Relaxed structures: amorphous Hf58Y20Nb16Zr6 oxide

A learned potential made each cell by melting and quenching, and DFT then relaxed it at 0 K.

A cell of the glass, with its volume free (Hf19Nb5O65Y7Zr2), relaxed in r2SCAN+rVV10:
98
Lattice="10.7639 0 0 0 10.7639 0 0 0 10.7639" pbc="T T T"
O 1.497 0.122 0.069
Y 7.518 0.55 0.222
O 0.377 7.555 0.165
O 5.983 6.831 0.3
O 9.277 1.858 0.378
Zr 5.232 8.869 0.592
O 1.194 3.704 0.709
Hf 10.394 5.659 0.68
Hf 0.549 1.79 0.789
Hf 3.576 0.665 0.857
O 6.786 2.829 0.942
O 5.627 0.275 1.346
Nb 9.649 8.79 1.278
Nb 8.53 3.215 1.524
Y 2.303 7.729 1.488
O 8.992 7.083 1.591
O 3.494 9.52 1.634
O 4.2 2.82 1.829
Hf 2.957 4.414 1.797
O 2.103 1.408 2.054
O 1.16 5.872 2.125
O 8.399 9.905 2.091
O 4.061 6.001 2.214
O 9.719 4.588 2.349
O 0.491 9.152 2.287
Y 6.287 6.412 2.436
O 6.108 8.571 2.454
O 10.289 2.087 2.595
O 7.741 1.657 2.866
Hf 5.83 2.619 2.93
O 7.185 4.329 2.956
Hf 6.735 10.233 3.532
O 2.147 3.962 3.657
Hf 0.35 4.974 3.84
O 2.277 7.84 3.835
O 5.437 0.952 3.97
Y 1.677 1.821 4.108
Nb 1.304 9.46 4.077
O 2.721 10.573 4.228
Hf 9.22 1.64 4.318
O 0.04 0.207 4.52
O 5.243 3.822 4.57
O 6.928 6.669 4.735
O 10.727 3.174 4.841
O 8.211 10.747 4.938
O 9.308 5.181 5.045
O 9.529 8.344 4.956
Hf 7.035 4.588 5.085
O 5.875 9.348 5.116
O 7.877 2.827 5.413
O 1.287 5.72 5.455
O 4.171 6.288 5.648
O 3.064 2.09 5.678
Y 4.329 0.306 5.852
Y 3.315 4.17 5.861
Hf 2.435 7.318 5.862
O 1.097 8.948 5.883
Hf 8.835 6.928 6.096
Hf 5.611 7.649 6.17
Hf 9.839 10.008 6.232
O 9.686 1.607 6.419
O 3.841 8.791 6.523
Nb 10.142 3.763 6.657
O 7.239 5.311 6.949
O 5.756 1.656 6.968
O 7.368 7.904 7.16
Hf 7.749 1.546 7.314
O 1.054 3.678 7.333
O 9.838 5.604 7.471
O 9.895 8.272 7.55
O 8.303 10.39 7.643
O 0.248 0.028 7.7
O 3.08 0.107 7.833
O 2.158 6.996 7.858
O 8.81 3.299 8.026
O 3.658 4.144 8.104
O 5.011 7.34 8.223
Hf 3.467 8.807 8.604
Hf 8.113 5.045 8.845
Hf 0.414 7.303 8.836
Hf 8.164 8.723 8.846
Nb 1.542 0.367 8.878
Y 5.113 2.578 8.894
O 1.531 9.071 9.074
O 7.07 1.623 9.191
Zr 1.966 3.806 9.335
O 6.208 4.588 9.339
O 0.742 2.113 9.435
O 8.852 6.865 9.492
O 0.61 5.385 9.624
Hf 4.778 5.99 9.699
O 3.281 2.04 10.018
O 4.222 10.161 9.972
O 6.769 9.372 10.083
O 9.39 9.591 10.343
O 3.63 7.66 10.407
O 3.305 4.904 10.579
O 8.826 4.459 10.755

A cell of the glass, with its volume free (Hf19Nb6O66Y6Zr2), relaxed in r2SCAN+rVV10:
99
Lattice="10.6516 0 0 0 10.6516 0 0 0 10.6516" pbc="T T T"
Nb 3.665 3.807 0.007
O 6.641 6.661 0.046
O 6.119 0.914 0.093
O 8.175 2.887 0.119
Hf 1.424 9.621 0.209
O 9.275 6.341 0.321
O 2.533 7.926 0.387
O 1.255 5.977 0.809
O 10.406 8.558 1.031
O 8.609 0.59 1.171
O 0.548 0.553 1.254
Nb 6.982 2.03 1.404
O 5.473 3.113 1.605
O 4.908 8.021 1.623
Hf 10.078 2.322 1.771
O 3.115 4.326 1.796
O 9.831 4.41 1.845
Y 4.648 10.391 1.762
Hf 3.068 6.549 1.894
O 7.967 8.155 1.943
Hf 10.358 6.432 2.026
O 2.483 9.992 2.009
Nb 6.431 6.759 2.077
O 7.307 5.143 2.201
Hf 9.502 9.915 2.4
O 6.382 0.778 2.789
O 8.239 2.586 2.796
O 1.167 2.767 2.791
O 4.785 5.779 2.79
Nb 1.84 0.929 2.882
O 3.619 1.621 2.898
Zr 4.498 3.721 3.259
O 1.379 5.788 3.351
O 10.299 0.746 3.464
O 10.412 8.228 3.511
O 2.817 7.832 3.649
Hf 8.294 4.287 3.873
O 9.336 6.062 3.913
O 4.829 9.759 3.854
O 6.779 6.965 4.028
O 8.237 9.766 4.096
O 6.138 4.159 4.519
O 9.983 3.343 4.625
Hf 8.521 7.838 4.602
Hf 6.537 0.16 4.699
O 1.814 0.621 4.7
Hf 1.183 4.021 4.663
O 3.195 3.514 4.795
Hf 1.03 7.246 4.84
Nb 3.943 8.606 5.053
O 7.852 1.555 5.49
O 5.249 1.707 5.459
O 4.494 6.91 5.614
Y 10.154 1.317 5.793
Hf 3.191 1.618 5.827
Hf 6.141 5.893 5.83
O 0.79 5.537 5.918
O 6.051 9.191 5.886
O 8.009 4.492 5.972
O 10.042 7.784 6.09
O 2.208 8.183 6.089
O 3.544 10.188 6.169
O 1.353 2.616 6.309
O 7.632 7.157 6.342
Hf 6.637 2.819 6.481
O 0.654 10.247 6.87
Y 9.455 5.764 7.186
O 5.703 4.52 7.268
O 8.22 9.953 7.281
Nb 6.753 8.747 7.684
O 3.415 1.621 7.795
Hf 10.023 9.066 7.811
Hf 2.458 9.392 7.754
O 9.794 1.861 7.984
O 6.473 1.676 8.121
O 5.892 7.026 8.125
O 5.079 9.735 8.185
O 3.222 7.64 8.47
O 8.7 7.555 8.534
Y 1.285 2.24 8.705
O 8.119 4.75 8.824
O 0.131 5.297 8.884
O 0.871 8.158 8.852
O 1.67 0.033 9.191
Hf 4.754 0.911 9.18
Hf 6.271 5.28 9.156
Y 8.322 0.972 9.302
O 2.439 4.254 9.297
Zr 1.915 6.384 9.515
O 9.573 9.822 9.648
O 6.939 9.157 9.663
O 5.334 3.663 9.782
Y 4.755 8.078 9.988
Hf 9.557 4.468 10.289
O 3.346 1.985 10.445
O 3.899 10.085 10.358
O 3.942 5.92 10.541
Hf 8.549 8.174 10.465
O 0.13 2.844 10.555

A cell of the glass, with its volume free (Hf20Nb5O67Y7Zr2), relaxed in r2SCAN+rVV10:
101
Lattice="10.904 0 0 0 10.904 0 0 0 10.904" pbc="T T T"
Hf 2.101 1.726 0.028
O 10.142 2.352 0.076
Nb 9.009 3.802 0.243
O 10.457 9.308 0.312
Hf 10.115 0.339 0.609
O 6.187 0.794 0.938
O 7.571 9.114 0.996
O 2.109 9.201 1.084
O 4.588 7.657 1.17
O 7.021 6.454 1.418
O 3.547 0.763 1.51
O 1.879 3.196 1.453
O 10.277 4.747 1.527
Hf 0.478 7.795 1.482
O 1.026 0.665 1.558
O 9.49 7.215 1.577
O 7.915 3.662 1.655
O 5.074 3.029 1.923
O 1.632 6.263 1.996
O 9.447 0.33 2.476
Nb 0.927 4.327 2.476
Nb 2.419 10.488 2.533
Hf 5.361 1.1 2.738
Y 8.458 5.516 2.838
Hf 5.6 7.113 2.822
O 3.844 5.681 2.928
Y 8.054 9.523 3.214
O 3.113 8.816 3.3
O 10.856 2.976 3.363
Nb 4.689 4.053 3.432
O 5.83 9.089 3.451
O 0.558 8.112 3.632
O 6.95 0.468 3.721
O 6.202 5.113 3.702
O 3.939 0.124 3.864
Hf 2.475 6.923 3.987
O 7.658 7.349 3.967
O 1.369 0.075 4.146
Hf 10.434 1.164 4.124
O 2.881 3.473 4.18
O 0.985 5.367 4.194
O 5.233 2.417 4.473
O 4.551 7.27 4.657
O 8.685 4.997 4.946
O 9.741 10.155 4.883
Hf 4.423 9.228 4.97
O 8.935 2.017 5.176
Y 3.088 1.467 5.429
Zr 0.249 8.885 5.543
O 2.35 8.529 5.628
Y 6.818 1.298 5.691
O 0.787 2.183 5.746
Hf 1.647 4.224 5.739
O 2.711 5.963 5.911
Hf 7.807 6.626 5.85
O 9.502 7.772 6.244
O 4.939 0.155 6.316
Hf 9.228 3.639 6.355
O 7.077 8.399 6.724
O 0.028 4.634 6.793
O 3.01 3.225 6.98
O 6.108 6.069 7.001
O 7.288 3.012 7.141
O 4.42 8.689 7.112
O 8.005 0.154 7.249
O 2.494 0.357 7.199
Hf 2.765 7.353 7.394
O 8.571 5.353 7.511
O 0.835 7.747 7.567
Hf 8.713 9.197 7.638
O 10.642 10.054 7.576
Y 0.622 1.283 7.83
O 9.687 2.47 8.052
Hf 4.07 10.64 8.237
Hf 5.847 7.744 8.321
Hf 6.777 4.73 8.365
O 2.017 5.487 8.453
Y 10.611 6.044 8.494
Hf 8.009 1.584 8.653
O 4.995 3.869 8.704
Nb 3.004 3.942 8.784
O 2.578 9.197 8.938
O 4.056 6.901 9.013
O 6.075 0.81 9.052
O 9.652 7.995 9.122
O 1.5 2.795 9.206
O 7.382 8.828 9.228
Hf 0.562 9.138 9.353
O 6.768 6.36 9.586
O 3.609 1.052 9.731
O 4.966 9.297 9.785
O 0.747 0.3 9.902
O 7.463 3.259 9.867
O 8.525 0.276 10.117
O 9.21 5.486 10.239
O 1.234 7.409 10.398
Y 5.311 2.457 10.541
Hf 6.644 10.271 10.542
O 3.416 3.489 10.593
Zr 3.366 8.029 10.638
Hf 8.144 7.357 10.893

A cell of the glass, with its volume free (Hf19Nb5O65Y7Zr2), relaxed in r2SCAN+rVV10:
98
Lattice="10.669 0 0 0 10.669 0 0 0 10.669" pbc="T T T"
Zr 3.141 8.667 0.15
O 4.951 9.898 0.105
O 0.853 8.755 0.165
O 8.199 4.017 0.308
O 2.4 0.139 0.435
O 7.22 6.594 0.428
O 9.197 10.253 0.437
O 9.836 6.813 0.464
O 10.518 1.86 0.614
Nb 6.173 8.249 0.703
O 0.158 4.367 0.822
Nb 0.337 10.613 0.895
O 1.996 6.449 1.036
Y 3.258 4.521 1.141
O 4.608 7.538 1.54
O 5.455 4.331 1.666
Hf 8.962 5.363 1.701
O 5.134 1.245 1.841
Hf 0.54 7.665 2.05
O 7.045 9.09 2.024
Y 7.383 0.599 2.125
O 2.52 8.845 2.148
Hf 0.267 2.783 2.431
O 1.126 0.852 2.492
O 10.46 9.476 2.466
Y 3.347 0.264 2.66
O 2.161 3.333 2.676
O 7.369 5.501 2.956
O 9.708 6.772 3.008
O 9.33 1.342 3.056
O 9.573 4.055 3.214
O 3.76 5.447 3.308
Hf 3.6 7.592 3.403
Nb 5.633 4.955 3.618
O 1.592 7.052 3.7
O 6.909 1.927 3.798
O 4.646 9.421 3.762
Hf 10.574 0.107 4.142
O 5.549 6.86 4.315
O 1.708 9.998 4.475
O 5.007 3.492 4.63
O 0.61 2.112 4.716
Y 2.785 3.364 4.732
O 3.63 1.253 4.79
Y 8.578 2.858 4.834
Y 8.433 6.53 4.774
O 6.923 10.211 5.048
O 9.892 8.919 5.094
Hf 5.716 1.266 5.204
O 7.213 4.769 5.432
O 3.248 8.22 5.394
Hf 1.101 7.736 5.493
Hf 5.551 8.563 5.482
O 9.51 0.787 5.925
O 10.323 6.283 5.946
Hf 2.865 10.343 6.039
O 7.471 7.912 6.186
Hf 8.427 9.698 6.363
O 6.718 2.296 6.508
O 1.584 3.752 6.484
O 4.817 10.307 6.511
O 9.77 3.727 6.629
O 2.017 6.411 6.745
Hf 0.204 2.073 6.937
O 1.207 9.25 6.876
O 4.548 4.909 7.126
O 2.046 1.127 7.157
Zr 6.318 4.155 7.264
Nb 0.569 5.112 7.255
O 4.947 7.892 7.323
O 7.04 10.391 7.809
O 9.414 9.315 8.196
Hf 3.746 6.353 8.312
O 10.641 7.24 8.543
O 9.121 1.803 8.574
O 7.099 5.524 8.587
Hf 5.228 9.565 8.571
Nb 0.88 8.996 8.702
O 0.866 2.661 8.84
O 1.954 5.078 8.793
O 2.809 9.747 8.791
O 4.439 0.873 8.857
O 10.02 4.968 8.921
Y 8.475 7.154 9.15
Hf 8.341 0.119 9.345
Hf 2.393 1.246 9.279
O 5.992 3.2 9.311
O 2.221 7.501 9.298
O 0.505 0.108 9.391
O 4.692 7.81 9.669
O 7.098 8.858 9.697
Hf 9.803 3.177 9.891
O 4.376 5.35 9.996
Hf 0.813 6.073 10.091
Hf 6.28 4.82 10.424
Hf 5.184 1.662 10.525
O 3.329 2.604 10.547
O 7.15 1.103 10.636

A cell of the glass, with its volume free (Hf19Nb6O66Y6Zr2), relaxed in r2SCAN+rVV10:
99
Lattice="10.6013 0 0 0 10.6013 0 0 0 10.6013" pbc="T T T"
Hf 7.367 3.192 0.01
Nb 4.297 1.235 0.381
O 2.606 1.938 0.401
Hf 6.301 6.287 0.52
O 0.131 6.436 0.549
O 5.666 8.541 0.706
O 6.207 1.708 0.935
O 3.937 3.995 0.857
O 0.987 3.907 0.962
O 2.289 7.985 1.048
Y 2.341 5.702 1.141
O 7.915 7.508 1.156
O 10.237 8.905 1.251
O 3.618 10.099 1.294
O 0.586 1.003 1.645
O 6.499 4.444 1.571
O 7.49 10.134 1.56
O 8.426 2.658 1.868
Hf 9.831 4.199 1.877
Hf 1.466 9.799 1.958
O 4.098 1.777 2.338
Hf 9.859 7.357 2.501
Nb 7.364 1.212 2.612
Y 1.946 2.379 2.557
Hf 4.924 3.742 2.631
O 8.757 5.626 2.655
O 5.953 6.685 2.7
Hf 6.531 8.663 2.704
O 3.517 5.323 2.914
O 0.765 5.893 3.005
O 0.06 3.242 3.466
O 0.696 8.593 3.494
O 4.492 8.713 3.515
O 2.177 0.165 3.647
O 6.139 2.182 3.604
O 8.773 0.898 3.823
O 8.281 8.17 3.775
O 6.593 10.248 4.014
Hf 4.37 6.77 4.061
Y 4.393 0.397 4.263
Y 7.485 5.738 4.401
O 5.447 4.819 4.466
O 3.607 2.917 4.558
Hf 0.939 5.251 4.937
Hf 9.704 2.306 5.004
O 9.654 5.941 5.124
O 8.186 3.59 5.183
Hf 1.106 9.649 5.206
Hf 8.461 9.791 5.318
O 3.061 5.759 5.443
O 5.791 7.22 5.416
O 10.231 0.367 5.498
O 0.848 3.389 5.716
Nb 4.296 3.995 5.933
O 10.066 8.601 5.977
O 2.092 0.553 6.222
O 2.386 8.553 6.341
O 4.639 0.106 6.446
O 7.802 0.451 6.737
O 0.963 6.285 6.666
O 5.822 3.215 6.753
O 7.457 5.763 6.794
O 7.716 8.303 6.777
Hf 9.452 6.873 6.923
O 9.561 2.33 7.102
Hf 7.966 3.799 7.173
Hf 1.331 2.165 7.303
O 3.073 3.45 7.278
Nb 6.157 7.272 7.334
O 4.623 5.685 7.484
Zr 2.756 6.766 7.505
O 4.611 8.232 7.738
Zr 3.146 10.051 7.66
Y 5.887 1.123 7.841
O 9.513 4.877 7.843
O 0.205 0.541 8.273
Nb 8.935 0.769 8.479
O 2.527 1.131 8.623
O 7.557 2.47 8.653
O 10.341 7.018 8.723
O 0.802 3.132 9.012
O 2.45 8.28 9.01
O 2.164 5.562 9.199
O 7.16 10.586 9.225
Y 4.145 4.281 9.278
O 6.885 7.417 9.254
O 9.386 9.381 9.335
O 4.908 2.238 9.462
Hf 0.098 5.011 9.46
O 4.4 10.226 9.54
O 6.361 4.742 9.702
O 9.318 1.561 10.143
Hf 0.452 8.289 10.076
Hf 0.841 1.361 10.174
Hf 7.687 9.032 10.338
O 1.432 10.049 10.434
O 9.048 4.346 10.558
O 4.31 6.627 10.588
Nb 3.825 8.615 10.589

A cell of the glass, with its volume free (Hf20Nb5O67Y7Zr2), relaxed in r2SCAN+rVV10:
101
Lattice="10.917 0 0 0 10.917 0 0 0 10.917" pbc="T T T"
O 9.386 0.63 0.147
O 7.261 10.221 0.098
Hf 2.562 10.665 0.142
O 4.865 3.685 0.161
O 10.692 3.851 0.159
Hf 5.663 9.028 0.477
O 6.781 1.809 0.623
O 7.587 4.479 0.657
O 4.582 0.046 0.784
Y 0.101 1.854 0.935
Hf 9.394 5.119 0.867
Hf 0.772 8.145 1.298
O 2.081 1.127 1.467
Nb 6.415 3.369 1.648
O 10.22 6.763 1.741
Hf 3.835 5.751 1.762
O 4.736 7.754 1.842
O 2.189 6.858 2.026
O 7.122 8.328 1.995
O 2.356 9.414 1.957
Y 8.287 10.544 2.066
O 5.751 5.251 2.323
O 10.306 9.454 2.308
O 9.475 1.521 2.48
O 4.948 2.594 2.625
O 10.001 4.298 2.637
O 2.704 4.324 2.716
Y 4.067 0.596 2.987
O 6.285 10.712 3.029
Nb 6.366 7.033 3.128
O 7.389 3.189 3.331
O 8.063 6.278 3.454
Hf 2.962 8.15 3.548
Hf 10.386 6.071 3.676
O 4.261 6.573 3.845
Hf 9.328 2.817 3.92
O 0.869 7.834 3.865
O 2.763 1.988 4.248
Hf 10.461 9.385 4.324
O 4.178 9.601 4.33
Nb 2.237 3.877 4.44
O 0.409 2.9 4.482
O 8.446 9.955 4.56
O 10.448 0.473 4.705
Y 5.574 3.22 4.687
O 1.062 5.399 4.861
O 6.403 7.882 4.889
Hf 6.292 10.031 4.912
O 1.681 10.103 4.921
O 9.407 4.768 5.004
O 5.159 1.001 5.093
O 9.729 7.405 5.09
Hf 1.288 1.179 5.414
O 6.347 5.235 5.441
O 3.748 4.341 5.481
O 2.892 7.744 5.713
Zr 8.063 6.19 5.768
O 9.184 2.273 5.98
Y 4.549 6.276 6.185
Hf 9.128 0.251 6.348
Hf 3.138 9.693 6.342
Y 0.793 7.364 6.37
O 7.155 0.124 6.501
O 1.622 2.99 6.534
O 6.434 2.618 6.574
Zr 10.54 3.858 6.604
O 10.373 9.366 6.67
O 5.026 9.798 6.819
O 3.078 0.782 6.956
Hf 5.31 0.985 7.176
O 0.49 0.661 7.264
O 8.513 4.784 7.289
O 0.125 5.684 7.421
O 7.899 7.437 7.425
O 1.852 8.895 7.93
Hf 6.988 3.798 8
O 5.678 5.336 8.184
O 3.111 6.243 8.157
O 9.106 0.128 8.424
Hf 1.769 1.959 8.397
O 10.859 3.076 8.415
O 4.953 2.805 8.6
Hf 0.086 10.023 8.676
O 6.094 0.538 9.081
Nb 8.281 7.46 9.22
O 7.875 2.575 9.296
O 2.392 3.694 9.31
Hf 4.138 4.686 9.321
Y 0.577 4.967 9.406
O 9.609 8.717 9.466
O 3.288 1.02 9.605
Hf 2.646 7.634 9.563
O 0.858 0.705 9.845
Nb 8.009 0.772 9.86
O 9.235 5.975 9.896
O 6.687 7.765 10.127
O 3.917 8.98 10.263
Hf 5.005 1.687 10.37
O 1.109 6.8 10.51
O 1.19 9.227 10.463
O 3.757 6.139 10.689
